Relaxed structures from a DFT study of TiCpCl2 adsorbed on Si-terminated C54-TiSi2(111) precovered with 18.4 Si per nm²

They can include metastable forms and reference structures, such as a clean host or a free molecule. Learned potentials proposed many of the starting structures, and made any amorphous part.

A slab (C5Cl2H5Si73Ti25), relaxed in rev-vdW-DF2 with the first 30 atoms held:
110
Lattice="11.8869 0 0 -3.2621 11.4608 0 0 0 27.5" pbc="T T F"
Si 0.07 2.651 6
Si 6.014 2.651 6
Si 2.945 6.471 6
Si 8.889 6.471 6
Si -0.123 10.292 6
Si 5.82 10.292 6
Si 3.042 1.896 6.934
Si 8.986 1.896 6.934
Si -0.026 5.716 6.934
Si 5.917 5.716 6.934
Si 2.849 9.536 6.934
Si 8.792 9.536 6.934
Ti 5.072 0.384 7.256
Ti 11.016 0.384 7.256
Ti 2.004 4.204 7.256
Ti 7.947 4.204 7.256
Ti -1.065 8.024 7.256
Ti 4.879 8.024 7.256
Ti -0.968 3.448 8.19
Ti 4.975 3.448 8.19
Ti 1.907 7.269 8.19
Ti 7.85 7.269 8.19
Ti -1.162 11.089 8.19
Ti 4.782 11.089 8.19
Si 1.062 1.936 8.512
Si 7.005 1.936 8.512
Si 3.937 5.757 8.512
Si 9.88 5.757 8.512
Si 0.868 9.577 8.512
Si 6.812 9.577 8.512
Si 4.004 1.221 9.405
Si 9.97 1.204 9.425
Si 0.907 5.007 9.444
Si 6.884 5.008 9.443
Si -2.124 8.839 9.423
Si 3.821 8.828 9.41
Si 2.693 11.08 9.611
Si 2.91 3.476 9.746
Si 8.862 3.45 9.733
Si -0.17 7.257 9.676
Si 8.67 11.091 9.711
Si 5.784 7.267 9.752
Si 2.877 6.48 10.636
Si 8.799 6.479 10.635
Si -0.254 10.318 10.618
Si 5.752 10.313 10.646
Si -0.012 2.706 10.695
Si 5.912 2.65 10.709
Ti 1.779 8.789 10.917
Ti 7.973 1.126 11.016
Ti 2.038 1.181 11.023
Ti 4.91 4.993 11.04
Ti 7.762 8.787 10.975
Ti -1.057 5.022 11.137
Ti 4.942 0.356 11.784
Ti -1.173 8.043 11.909
Ti 10.926 0.358 11.967
Ti 7.823 4.127 12.003
Ti 1.825 4.188 12.012
Si 3.657 10.317 11.958
Si 9.883 2.687 12.147
Si 0.906 6.564 12.1
Ti 4.683 8.029 12.062
Si 6.893 6.625 12.221
Si -2.235 10.335 12.171
Si 3.977 2.753 12.254
Si 0.647 9.775 13.005
Si 0.967 1.895 13.131
Si 3.601 5.786 13.085
Si 6.659 9.604 13.096
Si 6.75 1.566 13.195
Si 9.393 5.846 13.256
Si 2.38 8.135 13.363
Si 8.841 0.418 13.491
Si 3.022 0.621 13.47
Si 5.769 4.879 13.493
Si 8.753 8.197 13.476
Si -0.209 5.077 13.756
Si 2.317 11.125 14.3
Si 9.095 3.656 14.396
Si 4.42 9.885 14.379
Si 8.671 11.099 14.474
Si 10.579 1.651 14.601
Si -0.8 8.544 14.63
Si 4.277 2.745 14.673
Si 6.579 6.813 14.709
Si 6.716 3.21 14.833
Si 0.884 6.936 14.851
Si 4.349 7.579 14.941
Si 0.712 3.315 14.955
Si 2.78 4.518 14.994
Si -1.007 10.846 15.338
Si 7.589 9.098 15.391
Si 8.592 5.865 15.67
Si 4.185 0.702 16.013
Si 2.675 6.464 16.365
Si 9.524 7.94 16.425
Cl 8.239 1.241 16.915
Ti 8.252 3.587 17.038
H 5.285 4.605 17.108
Cl 10.508 3.869 17.531
C 6.122 4.408 17.776
H 7.134 6.408 17.894
C 7.117 5.355 18.166
H 5.819 2.273 18.352
C 6.377 3.2 18.467
C 7.978 4.719 19.1
C 7.525 3.388 19.28
H 8.851 5.166 19.565
H 8.004 2.626 19.89

A slab (C5Cl2H5Si73Ti25), relaxed in rev-vdW-DF2 with the first 30 atoms held:
110
Lattice="11.8869 0 0 -3.2621 11.4608 0 0 0 27.5" pbc="T T F"
Si 0.07 2.651 6
Si 6.014 2.651 6
Si 2.945 6.471 6
Si 8.889 6.471 6
Si -0.123 10.292 6
Si 5.82 10.292 6
Si 3.042 1.896 6.934
Si 8.986 1.896 6.934
Si -0.026 5.716 6.934
Si 5.917 5.716 6.934
Si 2.849 9.536 6.934
Si 8.792 9.536 6.934
Ti 5.072 0.384 7.256
Ti 11.016 0.384 7.256
Ti 2.004 4.204 7.256
Ti 7.947 4.204 7.256
Ti -1.065 8.024 7.256
Ti 4.879 8.024 7.256
Ti -0.968 3.448 8.19
Ti 4.975 3.448 8.19
Ti 1.907 7.269 8.19
Ti 7.85 7.269 8.19
Ti -1.162 11.089 8.19
Ti 4.782 11.089 8.19
Si 1.062 1.936 8.512
Si 7.005 1.936 8.512
Si 3.937 5.757 8.512
Si 9.88 5.757 8.512
Si 0.868 9.577 8.512
Si 6.812 9.577 8.512
Si 4.001 1.231 9.406
Si 9.985 1.214 9.413
Si 0.931 5.003 9.446
Si -2.15 8.825 9.441
Si 3.808 8.846 9.417
Si 6.885 5.016 9.453
Si 2.693 11.102 9.619
Si 2.918 3.467 9.739
Si -0.164 7.256 9.667
Si 8.681 11.085 9.687
Si 8.864 3.459 9.751
Si 5.791 7.297 9.781
Si 2.895 6.519 10.585
Si 8.763 6.487 10.639
Si -0.242 10.329 10.642
Si 5.742 10.316 10.637
Si -0.057 2.659 10.694
Si 5.916 2.653 10.664
Ti 8.034 1.161 11.001
Ti 1.784 8.813 10.987
Ti 2.048 1.198 11.054
Ti -1.057 5.008 11.085
Ti 4.906 5.008 11.067
Ti 7.741 8.813 11.118
Ti 4.94 0.389 11.797
Ti 10.904 0.34 11.854
Ti -1.142 7.999 11.889
Ti 1.82 4.119 11.986
Ti 7.757 4.119 12.024
Si 3.673 10.371 11.963
Si 0.939 6.512 12.071
Ti 4.68 8.064 12.083
Si -2.21 10.314 12.109
Si 4.021 2.789 12.235
Si 9.946 2.754 12.301
Si 6.841 6.577 12.347
Si 6.764 1.653 13.038
Si 3.475 5.806 13.024
Si 9.452 5.782 13.109
Si 0.658 9.817 13.077
Si 0.772 1.738 13.216
Si 6.668 9.804 13.301
Si 2.376 8.091 13.432
Si 8.706 8.057 13.438
Si 8.956 0.669 13.528
Si 3.019 0.839 13.528
Si 5.554 4.694 13.559
Si -0.235 5.062 13.668
Si 4.412 9.983 14.336
Si -2.506 11.069 14.33
Si 2.335 11.268 14.357
Si -0.948 8.44 14.668
Si 10.048 2.503 14.781
Si 4.129 2.62 14.755
Si 6.821 3.149 14.784
Si 6.299 6.603 14.811
Si 0.801 6.917 14.807
Si 0.717 3.338 14.905
Si 2.809 4.542 15.003
Si 8.734 4.487 14.972
Si 4.284 7.772 15.089
Si -0.132 10.596 15.286
Si 7.756 9.756 15.41
Si 8.866 7.773 15.834
Si 5.712 1.506 16.165
Si 2.592 6.482 16.367
Si 7.666 5.868 16.627
Ti -0.243 1.908 16.879
H -0.942 4.935 16.931
Cl 7.007 11.271 17.007
Cl 1.823 0.962 17.231
H 8.964 3.222 17.624
C -0.852 4.09 17.613
C 9.994 3.191 17.973
H 1.299 4.177 18.223
C 0.321 3.708 18.314
C 10.528 2.259 18.903
C 0.005 2.583 19.117
H 9.984 1.44 19.366
H 0.701 2.036 19.747

A slab (C5Cl2H5Si73Ti25), relaxed in rev-vdW-DF2 with the first 30 atoms held:
110
Lattice="11.8869 0 0 -3.2621 11.4608 0 0 0 27.5" pbc="T T F"
Si 0.07 2.651 6
Si 6.014 2.651 6
Si 2.945 6.471 6
Si 8.889 6.471 6
Si -0.123 10.292 6
Si 5.82 10.292 6
Si 3.042 1.896 6.934
Si 8.986 1.896 6.934
Si -0.026 5.716 6.934
Si 5.917 5.716 6.934
Si 2.849 9.536 6.934
Si 8.792 9.536 6.934
Ti 5.072 0.384 7.256
Ti 11.016 0.384 7.256
Ti 2.004 4.204 7.256
Ti 7.947 4.204 7.256
Ti -1.065 8.024 7.256
Ti 4.879 8.024 7.256
Ti -0.968 3.448 8.19
Ti 4.975 3.448 8.19
Ti 1.907 7.269 8.19
Ti 7.85 7.269 8.19
Ti -1.162 11.089 8.19
Ti 4.782 11.089 8.19
Si 1.062 1.936 8.512
Si 7.005 1.936 8.512
Si 3.937 5.757 8.512
Si 9.88 5.757 8.512
Si 0.868 9.577 8.512
Si 6.812 9.577 8.512
Si 4.019 1.23 9.405
Si 9.978 1.202 9.429
Si 0.909 4.998 9.444
Si -2.138 8.835 9.429
Si 3.832 8.824 9.411
Si 6.885 5.003 9.458
Si 2.696 11.075 9.602
Si -0.171 7.256 9.667
Si 8.677 11.083 9.712
Si 2.916 3.478 9.751
Si 8.868 3.45 9.764
Si 5.805 7.27 9.775
Si 2.895 6.483 10.615
Si -0.253 10.318 10.6
Si 5.752 10.31 10.64
Si 5.887 2.643 10.734
Si -0.077 2.686 10.744
Si 8.793 6.475 10.661
Ti 1.79 8.784 10.903
Ti 7.995 1.136 11.026
Ti 2.016 1.199 10.972
Ti 7.774 8.79 11.039
Ti -1.061 5.019 11.117
Ti 4.913 5.002 11.072
Ti 4.937 0.347 11.772
Ti 10.905 0.34 11.943
Ti -1.141 8.085 11.899
Si 3.661 10.324 11.945
Ti 7.77 4.143 12.02
Ti 1.82 4.18 12.009
Si 0.903 6.548 12.04
Ti 4.674 8.035 12.057
Si -2.213 10.381 12.177
Si 9.884 2.737 12.313
Si 6.919 6.673 12.312
Si 3.958 2.725 12.351
Si 0.722 9.736 12.992
Si 6.726 1.581 13.137
Si 0.91 1.872 13.085
Si 3.564 5.79 13.091
Si 6.654 9.643 13.139
Si 2.893 0.49 13.231
Si 9.46 5.715 13.258
Si 2.402 8.076 13.34
Si 8.852 0.52 13.536
Si 8.758 8.112 13.45
Si 5.761 4.991 13.552
Si -0.184 5.171 13.762
Si 2.309 11.113 14.258
Si 4.42 9.934 14.372
Si -0.838 8.657 14.616
Si 8.48 11.437 14.555
Si 10.244 2.127 14.723
Si 6.717 3.211 14.734
Si 4.337 2.795 14.796
Si 0.753 3.351 14.852
Si 0.856 7.035 14.869
Si 2.808 4.553 15.044
Si 6.515 6.763 15.023
Si 4.341 7.659 14.989
Si 8.821 4.184 15.119
Si -1.123 10.996 15.245
Si 7.551 9.266 15.33
Si 9.121 7.547 15.84
Si 4.151 0.674 15.922
Si 2.651 6.521 16.372
Si 7.869 5.729 16.723
H 1.055 9.471 17.125
Cl 7.55 1.03 17.318
C 1.395 9.959 18.038
Ti 5.478 0.735 18.122
H 3.579 9.486 18.069
C 2.714 9.934 18.553
H -0.478 10.906 18.826
Cl 4.727 2.691 18.872
C 0.578 10.682 18.957
C 2.722 10.658 19.775
C 1.394 11.103 20.031
H 3.593 10.85 20.397
H 4.339 0.251 20.873

A slab (C5Cl2H5Si73Ti25), relaxed in rev-vdW-DF2 with the first 30 atoms held:
110
Lattice="11.8869 0 0 -3.2621 11.4608 0 0 0 27.5" pbc="T T F"
Si 0.07 2.651 6
Si 6.014 2.651 6
Si 2.945 6.471 6
Si 8.889 6.471 6
Si -0.123 10.292 6
Si 5.82 10.292 6
Si 3.042 1.896 6.934
Si 8.986 1.896 6.934
Si -0.026 5.716 6.934
Si 5.917 5.716 6.934
Si 2.849 9.536 6.934
Si 8.792 9.536 6.934
Ti 5.072 0.384 7.256
Ti 11.016 0.384 7.256
Ti 2.004 4.204 7.256
Ti 7.947 4.204 7.256
Ti -1.065 8.024 7.256
Ti 4.879 8.024 7.256
Ti -0.968 3.448 8.19
Ti 4.975 3.448 8.19
Ti 1.907 7.269 8.19
Ti 7.85 7.269 8.19
Ti -1.162 11.089 8.19
Ti 4.782 11.089 8.19
Si 1.062 1.936 8.512
Si 7.005 1.936 8.512
Si 3.937 5.757 8.512
Si 9.88 5.757 8.512
Si 0.868 9.577 8.512
Si 6.812 9.577 8.512
Si 3.994 1.222 9.396
Si 9.977 1.205 9.429
Si 0.891 5.014 9.441
Si 6.88 5.004 9.428
Si -2.144 8.845 9.422
Si 3.827 8.832 9.402
Si 2.687 11.087 9.6
Si 8.869 3.439 9.696
Si -0.195 7.274 9.677
Si 5.787 7.266 9.749
Si 8.67 11.099 9.74
Si 2.903 3.49 9.751
Si 8.781 6.487 10.638
Si -0.28 10.294 10.614
Si 5.761 10.345 10.625
Si 5.912 2.635 10.674
Si -0.006 2.731 10.719
Si 2.945 6.465 10.657
Ti 1.788 8.764 10.906
Ti 7.985 1.146 11.05
Ti 2.021 1.173 11.009
Ti 7.725 8.793 10.972
Ti -1.071 5.035 11.135
Ti 4.948 4.956 11.076
Ti 4.942 0.333 11.783
Ti 7.853 4.155 11.908
Si 3.67 10.311 11.917
Ti 10.903 0.399 12.012
Si 0.901 6.532 11.953
Ti -1.162 8.055 11.956
Ti 1.87 4.22 12.054
Ti 4.714 8.013 12.058
Si 3.952 2.687 12.218
Si 9.896 2.733 12.188
Si 6.864 6.561 12.273
Si -2.214 10.362 12.257
Si 0.75 9.707 12.972
Si 0.961 1.943 13.106
Si 6.626 9.656 13.112
Si 6.682 1.667 13.167
Si 3.812 5.749 13.176
Si 8.531 8.178 13.227
Si 2.927 0.514 13.334
Si 9.445 5.773 13.338
Si 2.453 8.003 13.269
Si 8.774 0.395 13.526
Si 5.965 4.513 13.653
Si -0.108 5.32 13.824
Si 4.381 9.756 14.342
Si 2.312 11.06 14.25
Si 8.532 3.57 14.416
Si 10.422 1.755 14.59
Si 4.227 2.815 14.594
Si 8.656 11.21 14.553
Si 6.752 6.535 14.801
Si 0.705 3.413 14.879
Si -0.346 8.887 14.913
Si 2.776 4.56 15.037
Si 1.126 7.064 15.017
Si 4.563 7.431 14.969
Si 9.586 7.672 15.292
Si 6.567 2.569 15.383
Si 7.616 9.11 15.367
Si -0.959 11.176 15.476
Si 8.746 5.534 15.902
Si 4.435 0.85 15.961
Si 2.891 6.435 16.486
H 8.204 0.576 16.82
C 7.622 0.758 17.723
H 2.882 10.529 17.7
Ti 5.669 2.154 17.85
Cl 6.154 4.424 17.771
C 3.27 11.421 18.188
H 8.589 2.575 18.594
C 7.854 1.778 18.679
Cl 3.559 2.335 18.677
C 6.104 0.491 19.432
C 6.911 1.622 19.729
H 5.274 0.126 20.029
H 6.801 2.277 20.59

A slab (C5Cl2H5Si73Ti25), relaxed in rev-vdW-DF2 with the first 30 atoms held:
110
Lattice="11.8869 0 0 -3.2621 11.4608 0 0 0 27.5" pbc="T T F"
Si 0.07 2.651 6
Si 6.014 2.651 6
Si 2.945 6.471 6
Si 8.889 6.471 6
Si -0.123 10.292 6
Si 5.82 10.292 6
Si 3.042 1.896 6.934
Si 8.986 1.896 6.934
Si -0.026 5.716 6.934
Si 5.917 5.716 6.934
Si 2.849 9.536 6.934
Si 8.792 9.536 6.934
Ti 5.072 0.384 7.256
Ti 11.016 0.384 7.256
Ti 2.004 4.204 7.256
Ti 7.947 4.204 7.256
Ti -1.065 8.024 7.256
Ti 4.879 8.024 7.256
Ti -0.968 3.448 8.19
Ti 4.975 3.448 8.19
Ti 1.907 7.269 8.19
Ti 7.85 7.269 8.19
Ti -1.162 11.089 8.19
Ti 4.782 11.089 8.19
Si 1.062 1.936 8.512
Si 7.005 1.936 8.512
Si 3.937 5.757 8.512
Si 9.88 5.757 8.512
Si 0.868 9.577 8.512
Si 6.812 9.577 8.512
Si 4.005 1.231 9.407
Si 9.971 1.209 9.431
Si 0.907 4.991 9.448
Si 6.866 5.007 9.44
Si 3.831 8.834 9.408
Si -2.121 8.851 9.428
Si -0.162 7.252 9.643
Si 2.687 11.083 9.601
Si 5.782 7.272 9.735
Si 8.676 11.09 9.71
Si 2.918 3.48 9.77
Si 8.856 3.464 9.777
Si 2.921 6.489 10.626
Si 8.852 6.516 10.625
Si -0.263 10.311 10.609
Si 5.732 10.308 10.636
Si 5.896 2.65 10.735
Si -0.066 2.672 10.752
Ti 1.796 8.778 10.903
Ti 7.994 1.143 11.04
Ti 2.047 1.2 11.044
Ti 7.748 8.795 11.002
Ti -1.066 5.029 11.124
Ti 4.92 5.005 11.085
Ti 4.917 0.349 11.763
Ti 10.901 0.321 11.925
Ti -1.123 8.068 11.857
Si 3.662 10.334 11.949
Ti 1.804 4.154 12.039
Si 0.911 6.535 11.995
Ti 7.742 4.154 12.066
Si 6.908 6.627 12.068
Ti 4.689 8.031 12.054
Si -2.191 10.378 12.223
Si 3.982 2.741 12.326
Si 9.894 2.744 12.304
Si 0.725 9.735 12.977
Si 6.698 1.584 13.143
Si 3.554 5.755 13.127
Si 0.891 1.808 13.169
Si 6.69 9.639 13.174
Si 9.424 5.73 13.329
Si 2.405 8.052 13.325
Si 8.773 8.141 13.314
Si 2.948 0.53 13.439
Si 8.876 0.575 13.54
Si -0.18 5.202 13.723
Si 5.815 5.27 13.653
Si 4.418 9.917 14.335
Si 2.287 11.149 14.278
Si 11.624 0.005 14.458
Si -0.787 8.534 14.524
Si 10.123 2.384 14.704
Si 6.508 3.259 14.69
Si 4.16 2.748 14.791
Si 0.603 3.338 14.88
Si 0.915 6.997 14.882
Si 4.277 7.651 15.046
Si 2.681 4.526 15.076
Si 8.596 4.171 15.183
Si 7.675 8.984 15.292
Si -1.262 10.721 15.28
Si 6.487 6.851 15.368
Si 9.344 7.095 15.531
Si 3.95 0.597 15.854
Si 2.624 6.481 16.438
H 8.724 0.241 16.465
Si 7.974 5.723 16.901
Ti 8.438 10.971 17.03
Cl 0.991 1.563 17.262
C 6.096 11.419 17.301
H 5.862 9.187 17.384
C 6.331 10.09 17.767
Cl -1.844 9.5 17.912
H 10.115 1.922 18.04
C 10.066 0.841 18.147
C 7.189 10.167 18.894
C 10.751 0.07 19.124
H 7.576 9.323 19.457
H 11.423 0.459 19.885

A slab (Si73Ti24), relaxed in rev-vdW-DF2 with the first 30 atoms held:
97
Lattice="11.8869 0 0 -3.2621 11.4608 0 0 0 27.5" pbc="T T F"
Si 0.07 2.651 6
Si 6.014 2.651 6
Si 2.945 6.471 6
Si 8.889 6.471 6
Si -0.123 10.292 6
Si 5.82 10.292 6
Si 3.042 1.896 6.934
Si 8.986 1.896 6.934
Si -0.026 5.716 6.934
Si 5.917 5.716 6.934
Si 2.849 9.536 6.934
Si 8.792 9.536 6.934
Ti 5.072 0.384 7.256
Ti 11.016 0.384 7.256
Ti 2.004 4.204 7.256
Ti 7.947 4.204 7.256
Ti -1.065 8.024 7.256
Ti 4.879 8.024 7.256
Ti -0.968 3.448 8.19
Ti 4.975 3.448 8.19
Ti 1.907 7.269 8.19
Ti 7.85 7.269 8.19
Ti -1.162 11.089 8.19
Ti 4.782 11.089 8.19
Si 1.062 1.936 8.512
Si 7.005 1.936 8.512
Si 3.937 5.757 8.512
Si 9.88 5.757 8.512
Si 0.868 9.577 8.512
Si 6.812 9.577 8.512
Si 3.991 1.221 9.402
Si 9.985 1.201 9.431
Si 0.896 5.011 9.445
Si 6.881 5.003 9.426
Si -2.138 8.841 9.424
Si 3.823 8.835 9.406
Si 2.685 11.088 9.605
Si 8.873 3.431 9.693
Si -0.188 7.268 9.685
Si 5.78 7.262 9.739
Si 8.676 11.093 9.738
Si 2.904 3.486 9.76
Si 8.782 6.477 10.635
Si -0.281 10.297 10.628
Si 5.752 10.339 10.621
Si 5.899 2.637 10.658
Si 0.006 2.723 10.726
Si 2.929 6.475 10.654
Ti 1.785 8.778 10.923
Ti 7.987 1.149 11.032
Ti 2.04 1.173 11.045
Ti 7.717 8.782 10.954
Ti -1.064 5.029 11.136
Ti 4.936 4.967 11.053
Ti 4.929 0.345 11.791
Ti 7.849 4.155 11.889
Si 3.668 10.337 11.935
Ti 10.911 0.392 11.994
Si 0.912 6.541 11.995
Ti -1.17 8.037 11.956
Ti 4.701 8.028 12.043
Ti 1.873 4.211 12.063
Si 9.896 2.731 12.197
Si 6.847 6.552 12.246
Si -2.227 10.341 12.244
Si 3.975 2.709 12.268
Si 0.695 9.736 12.98
Si 6.692 1.758 13.104
Si 0.977 1.913 13.142
Si 3.785 5.764 13.143
Si 6.63 9.664 13.097
Si 8.507 8.158 13.208
Si 9.438 5.735 13.333
Si 2.443 8.054 13.294
Si 8.771 0.401 13.49
Si 3.018 0.608 13.493
Si 5.93 4.495 13.584
Si -0.115 5.277 13.821
Si 4.378 9.772 14.341
Si 2.307 11.13 14.269
Si 8.479 3.513 14.387
Si 8.684 11.16 14.497
Si 10.439 1.727 14.577
Si 4.374 2.809 14.676
Si 6.756 6.518 14.762
Si 0.724 3.396 14.897
Si 4.567 7.434 14.931
Si -0.34 8.906 14.933
Si 2.817 4.512 15.013
Si 1.099 7.047 14.994
Si 9.603 7.658 15.247
Si 7.611 9.074 15.348
Si 6.665 2.198 15.488
Si -0.997 11.184 15.573
Si 8.752 5.503 15.854
Si 4.569 0.86 16.145
Si 2.889 6.42 16.425
